Relaxed structures: In0.5Ga0.5As0.5625P0.4375/In0.5Al0.25Ga0.25P on GaAs(001)

Each layer is strained to the substrate's lattice, and an alloy is one quasirandom cell.

A superlattice of the two layers (Al5As13Ga15In28P35), relaxed in r2SCAN:
96
Lattice="7.9917 0 0 0 7.9917 0 0 0 34.711" pbc="T T T"
In 0.015 7.94 0.736
In 0.06 4.048 0.82
In 3.959 4.029 0.844
Ga 3.992 7.947 0.757
As 5.902 7.972 2.222
As 2.1 7.871 2.281
As 6.016 3.997 2.363
P 2 4.115 2.417
In 2.005 2.001 3.784
Ga 2.035 5.984 3.832
In 5.995 1.946 3.875
In 5.967 6.027 3.909
P 0.131 6.075 5.219
P 0.029 1.901 5.333
P 3.874 5.976 5.328
As 3.972 2.022 5.462
Ga 0.059 7.949 6.627
In 0.037 4.022 6.711
Ga 3.95 7.906 6.686
Ga 3.952 4.091 6.774
As 6.014 7.871 7.981
P 5.9 4.115 8.091
As 1.989 7.971 8.108
P 2.089 4.009 8.206
Ga 2.039 2.008 9.474
In 5.953 2.006 9.476
Ga 1.981 5.975 9.512
Ga 6.011 5.979 9.502
P 0.005 5.977 10.787
As 0.112 2.016 10.904
As 3.989 6.07 10.904
As 3.882 1.904 11.028
In 0.092 4.085 12.433
In 0.044 7.908 12.397
Ga 3.942 7.938 12.449
In 3.917 4.03 12.492
As 6.021 4 13.937
As 5.902 7.963 13.853
As 2.082 7.861 14.012
P 1.984 4.114 14.088
In 1.983 2.019 15.478
In 6.005 1.968 15.477
Ga 2.031 5.95 15.535
In 5.961 5.998 15.526
P 0.097 6.013 16.874
P 7.981 1.972 16.995
P 3.901 5.904 16.985
As 4.004 2.083 17.087
In 7.982 4.033 18.427
Ga 3.991 4.071 18.462
In 0.005 7.948 18.474
In 3.985 7.917 18.502
P 2.092 4.017 19.828
P 5.887 4.125 19.871
P 1.986 0 19.989
P 5.999 7.88 20.012
In 5.954 2.048 21.339
In 2.038 2.059 21.398
In 2.025 5.953 21.423
Al 5.963 5.959 21.361
P 7.867 5.882 22.741
P 7.976 2.113 22.834
P 4.121 5.999 22.844
P 4.013 2.007 22.95
Ga 4.032 4.032 24.181
Ga 7.947 4.027 24.177
Al 4.031 7.97 24.189
In 7.944 7.966 24.181
P 1.994 4.109 25.416
P 5.989 4.007 25.533
P 2.101 7.889 25.528
P 5.877 0.012 25.648
In 2.027 2.042 26.876
Ga 5.957 2.05 26.882
Al 2.028 5.96 26.868
Al 5.964 5.968 26.877
P 7.988 5.979 28.097
P 7.876 2.013 28.215
P 4.002 5.875 28.207
P 4.107 2.117 28.321
In 4.046 7.961 29.646
Ga 4.04 4.032 29.686
In 7.946 4.033 29.703
In 7.933 7.955 29.655
P 2.112 3.996 31.022
P 1.998 0.008 31.066
P 5.874 4.107 31.178
P 5.985 7.89 31.244
In 2.045 5.992 32.547
In 2.043 2.005 32.558
In 5.956 2.017 32.626
Al 5.953 5.987 32.609
P 7.913 5.957 33.902
P 0.036 2.032 34.046
P 4.079 6.065 34.049
P 3.965 1.916 34.172
